Relaxed surfaces of Mg8PdHg3S12 (P1)

Miller indices refer to the conventional cell with roughly a = 7.0 Å, b = 7.0 Å, c = 12.8 Å, alpha = 100.5°, beta = 100.5°, gamma = 109.6°. A slab's termination, or an adsorbate's site, needn't be the most stable one. Unless it was free, the lattice is the bulk crystal's, which may come from another functional.

A (001) slab (6 Hg, 16 Mg, 2 Pd and 24 S atoms), relaxed in r2SCAN with the first 16 atoms held:
48
Lattice="7.0827 0 0 2.3022 13.0976 0 0 0 24.3838" pbc="T T F"
Pd 2.654 3.544 10.981
Pd 7.346 10.093 10.981
S 2.49 1.116 11.107
S 7.182 7.665 11.107
Mg 0.209 0.159 11.196
S 4.983 4.26 11.247
Mg 4.901 6.708 11.196
S 2.592 10.809 11.247
S 1.542 4.193 13.043
S 6.235 10.742 13.043
Hg 3.816 0.223 13.112
Mg 6.274 3.463 13.131
Hg 1.426 6.772 13.112
Mg 3.884 10.012 13.131
S 6.259 1.032 13.219
S 3.869 7.581 13.219
S 2.583 0.882 7.079
S 4.721 3.942 7.132
S 7.275 7.431 7.079
S 2.331 10.491 7.132
Mg 2.543 3.179 7.645
Hg 5.203 6.279 7.588
Mg 7.235 9.728 7.645
Hg 2.813 12.828 7.588
Mg 3.652 0.108 9.13
Mg 1.262 6.657 9.13
Mg 5.885 3.284 9.161
S 1.068 4.199 9.225
Mg 3.495 9.832 9.161
S 5.761 10.747 9.225
S 5.964 0.856 9.278
S 3.574 7.405 9.278
Mg 2.78 3.537 15.112
S 5.09 4.307 15.09
Mg 7.472 10.086 15.112
S 2.7 10.856 15.09
S 2.591 1.098 15.22
S 7.283 7.647 15.22
Mg 0.311 0.177 15.251
Mg 5.004 6.726 15.251
Mg 4.116 0.118 16.763
Hg 6.72 3.193 16.767
Mg 1.725 6.666 16.763
Hg 4.33 9.742 16.767
S 1.739 4.343 17.164
S 6.432 10.892 17.164
S 6.286 0.866 17.309
S 3.896 7.415 17.309

A (1-11) slab (18 Hg, 48 Mg, 6 Pd and 72 S atoms), relaxed in r2SCAN with the first 48 atoms held:
144
Lattice="13.2787 0 0 -0.297 16.1101 0 0 0 28.7049" pbc="T T F"
S 0.634 1.786 12.407
S 7.188 3.705 12.412
S 0.507 5.986 12.381
S 6.918 7.809 12.413
S 0.486 9.841 12.407
S 7.039 11.76 12.412
S 0.359 14.041 12.381
S 6.77 15.864 12.413
Pd 4.511 7.645 12.706
Pd 4.362 15.7 12.706
Hg 11.385 1.78 12.793
Mg 4.784 3.769 12.782
Mg 11.373 5.815 12.774
Hg 11.237 9.835 12.793
Mg 4.635 11.824 12.782
Mg 11.224 13.871 12.774
S 4.195 1.651 13.921
S 4.047 9.706 13.921
S 10.794 3.873 14.149
S 10.574 7.718 14.078
S 10.646 11.928 14.149
S 10.426 15.773 14.078
S 4.165 5.7 14.157
S 4.016 13.755 14.157
Mg 1.817 1.801 14.543
Mg 8.385 3.72 14.545
Mg 1.752 5.868 14.488
Mg 8.163 7.707 14.545
Mg 1.668 9.856 14.543
Mg 8.237 11.775 14.545
Mg 1.603 13.923 14.488
Mg 8.015 15.762 14.545
S 1.177 3.854 15.741
S 1.028 11.909 15.741
S 7.888 1.686 15.826
S 7.622 5.675 15.79
S 1.18 7.836 15.826
S 7.74 9.741 15.826
S 7.474 13.73 15.79
S 1.031 15.891 15.826
Hg 5.34 1.626 16.215
Mg 12.05 3.763 16.245
Hg 5.192 9.681 16.215
Mg 11.901 11.819 16.245
Mg 5.238 5.616 16.324
Hg 11.922 7.778 16.258
Mg 5.089 13.671 16.324
Hg 11.773 15.833 16.258
S 9.649 4.998 7.071
S 9.5 13.053 7.071
S 3.019 2.767 7.211
S 2.999 4.878 7.168
S 9.591 7.147 7.226
S 2.871 10.823 7.211
S 2.85 12.933 7.168
S 9.443 15.202 7.226
Pd 7.96 3.782 8.047
Pd 7.812 11.837 8.047
Hg 0.909 5.802 8.116
Mg 7.412 7.715 8.076
Hg 0.76 13.857 8.116
Mg 7.263 15.77 8.076
Mg 0.938 1.994 8.164
Mg 0.789 10.049 8.164
S 6.482 5.648 8.738
S 6.334 13.703 8.738
S 6.787 1.808 8.793
S 6.639 9.863 8.793
S 12.899 3.774 8.942
S -0.091 7.922 8.865
S 12.75 11.829 8.942
S -0.239 15.978 8.865
Mg 10.393 3.909 9.241
Mg 10.244 11.964 9.241
Mg 4.398 1.964 9.251
Mg 4.168 5.758 9.334
Mg 10.734 7.732 9.336
Mg 4.249 10.019 9.251
Mg 4.019 13.813 9.334
Mg 10.586 15.787 9.336
S 3.44 7.91 10.179
S 3.291 15.965 10.179
S 10.171 1.735 10.484
S 10.023 9.79 10.484
S 3.638 3.809 10.653
S 10.21 5.829 10.709
S 3.489 11.864 10.653
S 10.061 13.884 10.709
Hg 7.615 5.828 11.038
Hg 7.466 13.883 11.038
Mg 7.763 1.728 11.082
Hg 1.122 3.899 11.14
Mg 1.196 7.921 11.076
Mg 7.614 9.783 11.082
Hg 0.973 11.954 11.14
Mg 1.048 15.976 11.076
Pd 3.265 3.58 17.002
Pd 3.116 11.635 17.002
S 11.41 1.774 17.766
S 11.261 9.83 17.766
S 11.516 5.715 17.905
Hg 8.816 5.795 17.921
S 4.805 7.678 17.891
Mg 8.795 9.788 17.95
S 11.368 13.769 17.904
Hg 8.668 13.85 17.921
S 4.656 15.733 17.891
Mg 8.944 1.733 17.95
Mg 2.271 7.633 17.968
Mg 2.123 15.688 17.967
S 5.346 3.808 18.066
S 5.198 11.863 18.065
S 1.893 1.68 18.943
S 1.744 9.735 18.944
S 1.837 5.467 18.973
S 1.688 13.522 18.972
Mg 4.209 1.884 19.175
Mg 4.061 9.939 19.175
Mg 10.927 7.823 19.254
Mg 10.778 15.877 19.254
S 8.538 3.667 19.423
S 8.517 7.844 19.397
S 8.389 11.721 19.423
S 8.368 15.9 19.397
Mg 6.185 7.755 20.143
Mg 6.037 15.81 20.144
Mg 13.08 5.7 20.186
Mg 12.931 13.755 20.186
Mg 6.301 3.722 20.429
Hg 3.668 5.639 20.404
Mg 6.153 11.777 20.429
Hg 3.519 13.694 20.403
Mg 0.195 1.652 20.521
Mg 0.047 9.707 20.523
Hg 10.56 3.614 20.6
Hg 10.412 11.668 20.6
S 5.452 1.652 21.183
S 12.236 7.704 21.184
S 5.304 9.707 21.183
S 12.089 15.759 21.184
S 5.706 5.794 21.543
S 5.558 13.849 21.543
S 12.656 3.705 21.581
S 12.507 11.761 21.582
